Relaxed structures from a DFT study of these cases:
- (cyclopentadienyl)tris(dimethylamido)hafnium adsorbed on a full inhibitor layer of 1,2,4-triazole (bound by triazole → C2H3N3*; 3.8 per nm²) on bare Ru(0001)
- the reaction HfCp(NMe2)3 → C11H22HfN3* + H* (by C-H scission; HfCp(NMe2)3 = (cyclopentadienyl)tris(dimethylamido)hafnium) at a full inhibitor layer of 1,2,4-triazole (bound by triazole → C2H3N3*; 3.8 per nm²) on bare Ru(0001)
- the reaction [C2H2N3]H* + HfCp(NMe2)3 → [C2H2N3]Hf(C5H5)(NMe2)2* + HNMe2 (HfCp(NMe2)3 = (cyclopentadienyl)tris(dimethylamido)hafnium) at a full inhibitor layer of 1,2,4-triazole (bound by triazole → C2H3N3*; 3.8 per nm²) on bare Ru(0001)
- the reaction HfCp(NMe2)3 → Hf(C5H5)(NMe2)2* + NMe2* (HfCp(NMe2)3 = (cyclopentadienyl)tris(dimethylamido)hafnium) at a full inhibitor layer of 1,2,4-triazole (bound by triazole → C2H3N3*; 3.8 per nm²) on bare Ru(0001)
- (cyclopentadienyl)tris(dimethylamido)hafnium adsorbed on a full inhibitor layer of 1,2,4-triazole (bound by triazole → C2H3N3*; 3.8 per nm²), less one molecule per cell, on bare Ru(0001)
- the reaction [C2H2N3]H* + HfCp(NMe2)3 → [C2H2N3]Hf(C5H5)(NMe2)2* + HNMe2 (HfCp(NMe2)3 = (cyclopentadienyl)tris(dimethylamido)hafnium) at a full inhibitor layer of 1,2,4-triazole (bound by triazole → C2H3N3*; 3.8 per nm²), less one molecule per cell, on bare Ru(0001)
- the reaction HfCp(NMe2)3 → C11H22HfN3* + H* (by C-H scission; HfCp(NMe2)3 = (cyclopentadienyl)tris(dimethylamido)hafnium) at a full inhibitor layer of 1,2,4-triazole (bound by triazole → C2H3N3*; 3.8 per nm²), less one molecule per cell, on bare Ru(0001)
- the reaction HfCp(NMe2)3 → Hf(C5H5)(NMe2)2* + NMe2* (HfCp(NMe2)3 = (cyclopentadienyl)tris(dimethylamido)hafnium) at a full inhibitor layer of 1,2,4-triazole (bound by triazole → C2H3N3*; 3.8 per nm²), less one molecule per cell, on bare Ru(0001)

They can include metastable forms and reference structures, such as a clean host or a free molecule. Learned potentials proposed many of the starting structures, and made any amorphous part.

A slab (C23H41HfN21Ru100), relaxed in r2SCAN+rVV10 with the first 50 atoms held:
186
Lattice="13.485 0 0 -6.7425 11.6784 0 0 0 30" pbc="T T F"
Ru 0 1.557 6
Ru 2.697 1.557 6
Ru 5.394 1.557 6
Ru 8.091 1.557 6
Ru 10.788 1.557 6
Ru -1.349 3.893 6
Ru 1.348 3.893 6
Ru 4.045 3.893 6
Ru 6.742 3.893 6
Ru 9.439 3.893 6
Ru -2.697 6.229 6
Ru 0 6.229 6
Ru 2.697 6.229 6
Ru 5.394 6.229 6
Ru 8.091 6.229 6
Ru -4.046 8.564 6
Ru -1.349 8.564 6
Ru 1.348 8.564 6
Ru 4.045 8.564 6
Ru 6.742 8.564 6
Ru -5.394 10.9 6
Ru -2.697 10.9 6
Ru 0 10.9 6
Ru 2.697 10.9 6
Ru 5.394 10.9 6
Ru 1.348 0.779 8.126
Ru 4.045 0.779 8.126
Ru 6.742 0.779 8.126
Ru 9.439 0.779 8.126
Ru 12.136 0.779 8.126
Ru 0 3.114 8.126
Ru 2.697 3.114 8.126
Ru 5.394 3.114 8.126
Ru 8.091 3.114 8.126
Ru 10.788 3.114 8.126
Ru -1.349 5.45 8.126
Ru 1.348 5.45 8.126
Ru 4.045 5.45 8.126
Ru 6.742 5.45 8.126
Ru 9.439 5.45 8.126
Ru -2.697 7.786 8.126
Ru 0 7.786 8.126
Ru 2.697 7.786 8.126
Ru 5.394 7.786 8.126
Ru 8.091 7.786 8.126
Ru -4.046 10.121 8.126
Ru -1.349 10.121 8.126
Ru 1.348 10.121 8.126
Ru 4.045 10.121 8.126
Ru 6.742 10.121 8.126
Ru -0.002 1.55 10.227
Ru 10.775 1.563 10.238
Ru -1.364 3.872 10.243
Ru 1.342 3.902 10.223
Ru 4.04 3.907 10.237
Ru 6.739 3.902 10.246
Ru 0.005 6.244 10.232
Ru 5.398 6.237 10.239
Ru 2.708 6.259 10.244
Ru 4.051 8.545 10.237
Ru -1.362 8.58 10.244
Ru -0.008 10.906 10.243
Ru 2.683 10.909 10.243
Ru 5.396 10.899 10.228
Ru 5.396 1.545 10.273
Ru 8.07 1.549 10.266
Ru 2.699 1.552 10.253
Ru 9.447 3.881 10.26
Ru -2.684 6.229 10.26
Ru 8.096 6.242 10.251
Ru -4.047 8.561 10.254
Ru 1.365 8.568 10.268
Ru 6.739 8.561 10.269
Ru -5.376 10.884 10.257
Ru -2.688 10.904 10.252
Ru 2.66 3.12 12.248
Ru 1.334 0.729 12.271
Ru 9.424 0.729 12.325
Ru 12.111 0.81 12.276
Ru 0.006 3.117 12.299
Ru 8.084 3.121 12.274
Ru 5.373 3.169 12.269
Ru -1.295 5.407 12.287
Ru 1.32 5.424 12.269
Ru 9.457 5.418 12.275
Ru 4.054 5.456 12.327
Ru 6.787 5.494 12.294
Ru 8.089 7.729 12.34
Ru -2.662 7.783 12.326
Ru -0.028 7.821 12.272
Ru 1.321 10.149 12.289
Ru 4.032 10.11 12.26
Ru -1.332 10.159 12.282
Ru 6.764 10.177 12.298
Ru 3.988 0.812 12.382
Ru 6.693 0.857 12.423
Ru 10.747 3.114 12.371
Ru 2.619 7.778 12.405
Ru 5.346 7.845 12.365
Ru -4.044 10.076 12.352
N 0.401 4.567 13.86
N 7.506 6.613 14.14
N 2.131 2.968 14.24
N -6.218 11.189 14.208
N 9.203 0.088 14.292
N 12.219 0.933 14.316
N 6.859 1.484 14.316
N 5.483 3.384 14.322
N 9.267 5.153 14.321
N -0.069 7.72 14.32
N 5.347 8.164 14.344
N 3.972 10.043 14.31
N 3.527 1.138 14.411
N 10.648 3.264 14.371
N 4.243 5.313 14.368
N 2.271 7.611 14.355
N -2.359 7.718 14.366
N -4.232 9.935 14.354
C 0.879 3.512 14.51
H 6.728 7.098 14.632
H 8.454 0.59 14.794
H 11.634 1.615 14.814
C 13.141 0.27 14.922
C 6.288 2.45 14.934
C 8.269 5.809 14.876
H 3.843 6.074 14.915
C -5.218 10.5 14.909
C 3.136 10.853 14.946
C 2.685 1.976 14.957
C 9.982 4.153 14.985
C 4.913 4.392 14.996
C 1.151 7.606 14.962
C -1.218 7.657 14.996
H -3.177 7.804 14.957
C 4.691 9.063 14.96
H 3.912 0.468 15.068
H 0.324 3.101 15.36
H -2.144 10.078 15.611
H 0.525 10.234 15.719
H 8.041 5.661 15.938
H 13.271 0.328 16.008
H 2.412 1.872 16.012
H 6.424 2.566 16.021
H -5.35 10.492 16.006
H 2.993 10.727 16.024
H 9.914 4.181 16.083
H 5.034 4.428 16.083
H 1.087 7.521 16.053
H -1.187 7.578 16.087
H 4.672 9.108 16.059
C -1.564 10.631 16.34
C -0.159 10.728 16.393
H -3.586 9.006 16.75
H -3.758 7.294 17.166
H 2.592 8.193 17.397
C -2.099 11.439 17.38
C 0.182 11.577 17.471
C -3.672 8.311 17.584
H -3.149 11.552 17.615
H 7.922 0.183 17.776
H 1.102 6.277 17.779
C 5.722 0.348 18.078
H -4.623 8.514 18.102
H 2.209 9.741 18.171
C 2.116 8.658 18.275
N 0.728 8.266 18.416
N -2.549 8.409 18.49
H -0.419 6.516 18.65
C 0.625 6.831 18.603
Hf -0.854 9.561 18.554
H 5.651 0.999 18.937
H 2.705 8.362 19.157
H -2.817 6.457 19.275
H 1.121 6.511 19.533
C -2.75 7.503 19.613
H -3.686 7.732 20.146
H -1.931 7.575 20.331
N -0.75 9.999 20.549
H -2.624 10.951 20.483
H 1.097 9.12 20.994
C -1.798 10.774 21.177
H 5.304 0.076 21.529
C 0.327 9.726 21.473
H 0.799 10.65 21.843
H -2.215 10.25 22.052
H -0.034 9.178 22.358

A slab (C23H41HfN21Ru100), relaxed in r2SCAN+rVV10 with the first 50 atoms held:
186
Lattice="13.485 0 0 -6.7425 11.6784 0 0 0 30" pbc="T T F"
Ru 0 1.557 6
Ru 2.697 1.557 6
Ru 5.394 1.557 6
Ru 8.091 1.557 6
Ru 10.788 1.557 6
Ru -1.349 3.893 6
Ru 1.348 3.893 6
Ru 4.045 3.893 6
Ru 6.742 3.893 6
Ru 9.439 3.893 6
Ru -2.697 6.229 6
Ru 0 6.229 6
Ru 2.697 6.229 6
Ru 5.394 6.229 6
Ru 8.091 6.229 6
Ru -4.046 8.564 6
Ru -1.349 8.564 6
Ru 1.348 8.564 6
Ru 4.045 8.564 6
Ru 6.742 8.564 6
Ru -5.394 10.9 6
Ru -2.697 10.9 6
Ru 0 10.9 6
Ru 2.697 10.9 6
Ru 5.394 10.9 6
Ru 1.348 0.779 8.126
Ru 4.045 0.779 8.126
Ru 6.742 0.779 8.126
Ru 9.439 0.779 8.126
Ru 12.136 0.779 8.126
Ru 0 3.114 8.126
Ru 2.697 3.114 8.126
Ru 5.394 3.114 8.126
Ru 8.091 3.114 8.126
Ru 10.788 3.114 8.126
Ru -1.349 5.45 8.126
Ru 1.348 5.45 8.126
Ru 4.045 5.45 8.126
Ru 6.742 5.45 8.126
Ru 9.439 5.45 8.126
Ru -2.697 7.786 8.126
Ru 0 7.786 8.126
Ru 2.697 7.786 8.126
Ru 5.394 7.786 8.126
Ru 8.091 7.786 8.126
Ru -4.046 10.121 8.126
Ru -1.349 10.121 8.126
Ru 1.348 10.121 8.126
Ru 4.045 10.121 8.126
Ru 6.742 10.121 8.126
Ru -0.007 1.548 10.224
Ru 10.775 1.563 10.238
Ru -1.366 3.874 10.24
Ru 1.342 3.902 10.223
Ru 4.039 3.905 10.24
Ru 6.738 3.9 10.244
Ru 0.007 6.241 10.235
Ru 5.399 6.234 10.24
Ru 2.71 6.254 10.244
Ru 4.047 8.542 10.232
Ru -1.362 8.575 10.244
Ru 2.679 10.909 10.24
Ru 5.395 10.899 10.222
Ru 5.391 1.548 10.268
Ru 8.072 1.548 10.264
Ru 2.698 1.552 10.256
Ru 9.449 3.884 10.257
Ru -2.681 6.228 10.259
Ru 8.098 6.24 10.25
Ru -4.046 8.559 10.254
Ru 1.367 8.571 10.268
Ru 6.742 8.561 10.262
Ru -5.379 10.883 10.254
Ru -2.693 10.903 10.253
Ru -0.011 10.903 10.252
Ru 1.33 0.743 12.259
Ru 9.412 0.733 12.318
Ru 12.099 0.801 12.278
Ru -0.002 3.111 12.297
Ru 2.66 3.117 12.251
Ru 8.089 3.126 12.267
Ru 5.378 3.16 12.273
Ru -1.289 5.409 12.297
Ru 1.325 5.423 12.275
Ru 4.062 5.446 12.333
Ru 9.463 5.422 12.275
Ru 6.787 5.488 12.292
Ru 8.093 7.722 12.343
Ru -2.65 7.795 12.324
Ru -0.014 7.819 12.27
Ru -4.071 10.074 12.348
Ru -1.34 10.144 12.283
Ru 4.028 10.095 12.25
Ru 1.344 10.183 12.334
Ru 6.754 10.182 12.292
Ru 3.976 0.806 12.378
Ru 6.671 0.857 12.401
Ru 10.744 3.111 12.368
Ru 2.627 7.761 12.407
Ru 5.351 7.84 12.353
N 0.376 4.559 13.843
N 7.525 6.62 14.139
N 2.123 11.36 14.136
N 2.091 2.943 14.237
N -6.334 11.073 14.239
N 12.157 0.882 14.322
N 6.729 1.336 14.35
N 5.469 3.315 14.328
N 9.277 5.15 14.32
N -0.038 7.767 14.32
N -2.316 7.996 14.341
N 5.367 8.143 14.343
N 3.932 9.967 14.292
N 3.462 1.091 14.408
N 10.631 3.24 14.368
N 4.262 5.269 14.371
N 2.289 7.531 14.359
N -4.319 9.882 14.351
C 0.828 3.481 14.483
H 6.739 7.097 14.629
H 8.135 0.204 14.651
H 11.597 1.589 14.815
C 13.055 0.192 14.939
C 2.609 1.925 14.946
C 8.275 5.802 14.871
H 3.848 6.021 14.923
H -3.118 8.367 14.857
C -5.318 10.41 14.923
C 2.977 10.647 14.874
C 6.186 2.32 14.96
C 9.972 4.136 14.982
C 4.898 4.324 15
C 1.172 7.594 14.967
C -1.183 7.919 14.986
C 4.705 9.029 14.962
H 3.797 0.39 15.062
H 0.253 3.064 15.316
H 8.026 5.631 15.923
H 13.191 0.265 16.023
H 2.298 1.791 15.988
H -5.43 10.391 16.021
H 2.859 10.6 15.958
H 6.263 2.41 16.055
H 9.897 4.159 16.08
H 4.978 4.334 16.092
H 1.106 7.496 16.062
H -1.163 8.013 16.076
H 4.692 9.095 16.06
H -0.424 10.851 16.117
H -2.983 10.105 16.181
H -3.625 7.131 16.64
C -1.109 11.04 16.933
C -2.469 10.656 16.961
H -1.596 5.968 17.222
H 1.361 10.236 17.376
C -3.65 7.567 17.65
H -4.166 8.526 17.589
H 2.303 8.762 17.618
C 5.913 0.077 18.124
C 1.733 9.55 18.135
C -1.658 6.415 18.228
N -2.317 7.71 18.194
C -3.031 11.13 18.172
H 9.221 6.895 18.272
H 6.869 0.495 18.405
H -4.049 10.984 18.505
H -0.642 6.498 18.616
H 2.449 10.095 18.772
C 4.726 0.134 18.891
H -2.208 5.704 18.864
N 0.642 9.003 18.909
Hf -1.374 9.389 18.885
H 1.668 7.218 19.414
H 4.613 0.599 19.859
C 1.165 8.071 19.896
H 0.367 7.682 20.53
H 1.908 8.557 20.548
H -3.298 7.751 20.787
N -1.807 9.215 20.871
H -0.356 10.667 21.33
C -2.825 8.414 21.512
C -1.143 10.084 21.819
H -3.61 9.035 21.973
H -2.399 7.794 22.316
H -1.84 10.793 22.295
H -0.666 9.508 22.626

A slab (C23H41HfN21Ru100), relaxed in r2SCAN+rVV10 with the first 50 atoms held:
186
Lattice="13.485 0 0 -6.7425 11.6784 0 0 0 30" pbc="T T F"
Ru 0 1.557 6
Ru 2.697 1.557 6
Ru 5.394 1.557 6
Ru 8.091 1.557 6
Ru 10.788 1.557 6
Ru -1.349 3.893 6
Ru 1.348 3.893 6
Ru 4.045 3.893 6
Ru 6.742 3.893 6
Ru 9.439 3.893 6
Ru -2.697 6.229 6
Ru 0 6.229 6
Ru 2.697 6.229 6
Ru 5.394 6.229 6
Ru 8.091 6.229 6
Ru -4.046 8.564 6
Ru -1.349 8.564 6
Ru 1.348 8.564 6
Ru 4.045 8.564 6
Ru 6.742 8.564 6
Ru -5.394 10.9 6
Ru -2.697 10.9 6
Ru 0 10.9 6
Ru 2.697 10.9 6
Ru 5.394 10.9 6
Ru 1.348 0.779 8.126
Ru 4.045 0.779 8.126
Ru 6.742 0.779 8.126
Ru 9.439 0.779 8.126
Ru 12.136 0.779 8.126
Ru 0 3.114 8.126
Ru 2.697 3.114 8.126
Ru 5.394 3.114 8.126
Ru 8.091 3.114 8.126
Ru 10.788 3.114 8.126
Ru -1.349 5.45 8.126
Ru 1.348 5.45 8.126
Ru 4.045 5.45 8.126
Ru 6.742 5.45 8.126
Ru 9.439 5.45 8.126
Ru -2.697 7.786 8.126
Ru 0 7.786 8.126
Ru 2.697 7.786 8.126
Ru 5.394 7.786 8.126
Ru 8.091 7.786 8.126
Ru -4.046 10.121 8.126
Ru -1.349 10.121 8.126
Ru 1.348 10.121 8.126
Ru 4.045 10.121 8.126
Ru 6.742 10.121 8.126
Ru -0.005 1.547 10.219
Ru 2.707 1.564 10.246
Ru 10.778 1.566 10.235
Ru -1.368 3.874 10.236
Ru 1.343 3.9 10.215
Ru 4.036 3.906 10.229
Ru 6.743 3.899 10.239
Ru -0.003 6.242 10.224
Ru 5.398 6.235 10.236
Ru 2.711 6.258 10.231
Ru 4.055 8.545 10.238
Ru -5.378 10.882 10.247
Ru 2.685 10.903 10.239
Ru 5.386 10.894 10.232
Ru 5.391 1.539 10.254
Ru 8.077 1.556 10.262
Ru 9.441 3.876 10.261
Ru -2.69 6.23 10.258
Ru 8.092 6.241 10.256
Ru -4.048 8.562 10.261
Ru -1.368 8.6 10.259
Ru 1.362 8.562 10.252
Ru 6.74 8.558 10.269
Ru -2.686 10.897 10.271
Ru -0.013 10.896 10.266
Ru 1.364 0.769 12.229
Ru 1.318 5.423 12.244
Ru 9.462 0.73 12.312
Ru 12.137 0.809 12.27
Ru 0.003 3.104 12.28
Ru 2.657 3.135 12.251
Ru 8.064 3.089 12.317
Ru 5.358 3.159 12.258
Ru -1.299 5.4 12.279
Ru 4.04 5.45 12.31
Ru 9.445 5.408 12.279
Ru 6.774 5.489 12.285
Ru -2.658 7.752 12.337
Ru -0.02 7.798 12.273
Ru 1.367 10.097 12.294
Ru 4.014 10.103 12.264
Ru 6.748 10.195 12.289
Ru 3.968 0.814 12.354
Ru 6.742 0.911 12.383
Ru 10.755 3.12 12.376
Ru 8.089 7.719 12.364
Ru 2.622 7.767 12.389
Ru 5.345 7.838 12.372
Ru -4.089 10.04 12.355
Ru -1.377 10.123 12.446
H 0.026 10.944 13.208
N 0.33 4.603 13.812
N 7.448 6.537 14.142
N 7.248 1.877 14.171
N 2.036 2.991 14.238
N 9.565 0.37 14.336
N 12.345 0.94 14.303
N 5.476 3.421 14.316
N 9.256 5.133 14.325
N -0.025 7.524 14.298
N 2.315 7.482 14.334
N -4.442 9.643 14.326
N 3.988 10.075 14.317
N 7.036 10.841 14.279
N 3.254 1.029 14.354
N 10.716 3.304 14.377
N 4.185 5.309 14.354
N -2.314 7.457 14.353
N 5.288 8.133 14.35
C 0.772 3.539 14.468
H 6.674 7.02 14.639
H -1.451 11.492 14.657
H 11.829 1.677 14.797
C 6.54 2.743 14.825
H 1.081 9.965 14.78
C -1.565 10.414 14.794
C 13.105 0.112 14.944
H 9.007 1.041 14.867
C 2.432 1.897 14.898
C 8.242 5.762 14.882
H 3.755 6.08 14.872
H -3.123 7.342 14.947
C 1.191 7.372 14.923
C -5.448 10.138 14.924
H -2.593 10.063 14.896
H 3.434 0.234 14.957
C 10.025 4.174 14.991
C 4.891 4.433 14.989
C -1.168 7.348 14.963
C 4.666 9.06 14.961
C 3.391 11.07 14.976
H 0.19 3.126 15.298
H 0.681 11.489 15.579
C 0.626 10.399 15.695
N -0.732 9.94 15.818
H 2.029 1.712 15.899
H 6.816 2.995 15.864
H 8.022 5.616 15.945
H 13.248 0.189 16.029
H -1.138 7.104 16.027
H 1.142 7.137 15.995
H -5.58 10.037 16.017
H 9.979 4.22 16.091
H 5.052 4.505 16.07
H 4.654 9.11 16.061
H 3.384 11.043 16.07
H 5.025 1.088 16.527
H -3.821 8.7 16.467
H 1.238 10.082 16.543
H -3.882 7.006 16.954
H -3.985 11.375 16.967
C -3.773 8.034 17.336
C 4.73 0.63 17.461
C -3.207 11.578 17.69
H 0.157 7.724 17.824
Hf -1.415 9.879 17.801
H -4.656 8.226 17.971
N -2.533 8.184 18.063
H 1.788 8.37 18.057
C 0.806 8.245 18.539
C 5.483 0.605 18.652
H 6.456 1.053 18.789
H -2.463 6.198 18.772
N 0.225 9.517 18.937
C -3.198 11.125 19.033
C -2.451 7.234 19.148
H 0.936 7.574 19.4
H 2.067 10.375 19.498
H -3.966 10.531 19.506
C -1.991 11.552 19.624
H -1.536 7.375 19.725
H -3.303 7.33 19.84
C 1.064 10.174 19.908
H 0.635 11.123 20.222
H -1.676 11.343 20.635
H 1.205 9.55 20.803

A slab (C23H41HfN21Ru100), relaxed in r2SCAN+rVV10 with the first 50 atoms held:
186
Lattice="13.485 0 0 -6.7425 11.6784 0 0 0 30" pbc="T T F"
Ru 0 1.557 6
Ru 2.697 1.557 6
Ru 5.394 1.557 6
Ru 8.091 1.557 6
Ru 10.788 1.557 6
Ru -1.349 3.893 6
Ru 1.348 3.893 6
Ru 4.045 3.893 6
Ru 6.742 3.893 6
Ru 9.439 3.893 6
Ru -2.697 6.229 6
Ru 0 6.229 6
Ru 2.697 6.229 6
Ru 5.394 6.229 6
Ru 8.091 6.229 6
Ru -4.046 8.564 6
Ru -1.349 8.564 6
Ru 1.348 8.564 6
Ru 4.045 8.564 6
Ru 6.742 8.564 6
Ru -5.394 10.9 6
Ru -2.697 10.9 6
Ru 0 10.9 6
Ru 2.697 10.9 6
Ru 5.394 10.9 6
Ru 1.348 0.779 8.126
Ru 4.045 0.779 8.126
Ru 6.742 0.779 8.126
Ru 9.439 0.779 8.126
Ru 12.136 0.779 8.126
Ru 0 3.114 8.126
Ru 2.697 3.114 8.126
Ru 5.394 3.114 8.126
Ru 8.091 3.114 8.126
Ru 10.788 3.114 8.126
Ru -1.349 5.45 8.126
Ru 1.348 5.45 8.126
Ru 4.045 5.45 8.126
Ru 6.742 5.45 8.126
Ru 9.439 5.45 8.126
Ru -2.697 7.786 8.126
Ru 0 7.786 8.126
Ru 2.697 7.786 8.126
Ru 5.394 7.786 8.126
Ru 8.091 7.786 8.126
Ru -4.046 10.121 8.126
Ru -1.349 10.121 8.126
Ru 1.348 10.121 8.126
Ru 4.045 10.121 8.126
Ru 6.742 10.121 8.126
Ru 2.693 1.549 10.248
Ru 5.387 1.536 10.244
Ru 8.08 1.547 10.224
Ru -0.01 1.556 10.234
Ru 1.344 3.897 10.231
Ru 4.034 3.903 10.234
Ru 6.74 3.9 10.236
Ru 0.013 6.24 10.234
Ru 5.389 6.245 10.236
Ru 8.095 6.241 10.25
Ru -1.359 8.572 10.245
Ru -2.692 10.896 10.246
Ru -0.01 10.883 10.242
Ru 5.384 10.9 10.248
Ru 10.753 1.559 10.253
Ru -1.358 3.869 10.251
Ru 9.454 3.893 10.252
Ru -2.681 6.228 10.26
Ru 2.718 6.252 10.256
Ru -4.045 8.56 10.254
Ru 1.378 8.554 10.255
Ru 4.059 8.562 10.263
Ru 6.734 8.568 10.274
Ru -5.383 10.885 10.26
Ru 2.692 10.916 10.274
Ru 6.749 5.473 12.247
Ru 1.322 0.732 12.277
Ru 6.681 0.765 12.323
Ru 12.085 0.828 12.289
Ru 0.013 3.127 12.31
Ru 2.677 3.108 12.254
Ru 5.4 3.115 12.252
Ru 8.065 3.176 12.294
Ru -1.293 5.425 12.282
Ru 1.339 5.411 12.284
Ru 9.46 5.458 12.272
Ru 8.1 7.739 12.342
Ru -2.644 7.806 12.328
Ru -0.003 7.817 12.27
Ru -4.051 10.101 12.348
Ru 1.328 10.11 12.281
Ru -1.313 10.162 12.283
Ru 4.01 10.152 12.338
Ru 6.76 10.185 12.312
Ru 4.005 0.803 12.378
Ru 9.355 0.821 12.376
Ru 10.762 3.156 12.389
Ru 4.1 5.414 12.352
Ru 2.644 7.754 12.401
Ru 5.372 7.85 12.401
N 7.755 1.707 13.724
N 0.48 4.536 13.903
N 6.01 3.287 14.234
N -6.194 11.279 14.198
N 12.208 0.982 14.329
N 2.244 2.986 14.267
N 4.716 5.208 14.348
N 9.456 5.404 14.327
N 2.308 7.514 14.328
N -0.016 7.754 14.32
N -2.285 8.07 14.343
N 5.358 8.16 14.334
N 3.638 1.156 14.422
C 7.336 2.83 14.368
N 10.736 3.434 14.367
N 8.03 7.208 14.356
N -4.201 10.046 14.355
N 3.942 10.022 14.407
C 1.023 3.548 14.587
H 2.699 11.638 14.595
H 11.644 1.67 14.839
C 13.156 0.344 14.921
C 5.592 4.386 14.882
H 4.498 6.024 14.917
H 7.309 7.695 14.893
H -3.063 8.497 14.857
C -5.184 10.61 14.91
C 2.824 2.008 14.984
C 10.163 4.401 14.972
C 8.683 6.266 14.987
C 1.204 7.579 14.954
C -1.154 7.951 14.985
C 4.689 9.031 14.989
H -0.491 11.596 14.969
H 4.012 0.469 15.068
H 7.93 3.23 15.19
C 3.186 10.844 15.213
H 0.517 3.17 15.485
H 0.536 10.319 15.618
H 6.019 4.608 15.866
C -0.199 11.076 15.903
H -0.181 0.41 16.001
H 1.165 7.483 16.048
H -5.31 10.615 16.006
H 2.589 1.924 16.05
H 10.189 4.481 16.068
H 8.579 6.154 16.072
H -1.119 8.054 16.074
H 4.675 9.024 16.087
H -1.109 10.549 16.262
H 5.661 1.813 16.447
N 3.007 10.78 16.467
H 9.194 2.183 16.812
N 7.067 0.302 16.89
H 11.453 1.207 17.202
C 6.037 1.225 17.299
H 5.158 0.699 17.728
H 8.222 3.362 17.705
C 9.067 2.654 17.794
H 9.969 3.256 17.991
H 1.007 8.459 17.957
H 6.409 1.914 18.06
H 4.717 10.691 18.054
Hf 1.942 11.427 18.092
H -0.56 0.971 18.189
C 11.826 1.005 18.206
H -0.924 10.189 18.661
N 4.502 11.439 18.709
N 8.836 1.669 18.828
C 1.059 9.181 18.758
H 11.519 1.822 18.858
C 0.043 10.09 19.132
H 3.103 8.851 19.561
C 2.174 9.399 19.603
C 5.046 11.135 20.03
H 6.144 11.133 20.036
C 8.75 2.3 20.119
H 7.925 3.032 20.161
C 0.527 10.87 20.202
H 9.669 2.858 20.366
H 4.693 10.164 20.373
C 1.846 10.45 20.49
H 11.448 0.217 20.737
H -0.006 11.674 20.688
H 8.585 1.566 20.907
H 2.487 10.858 21.257
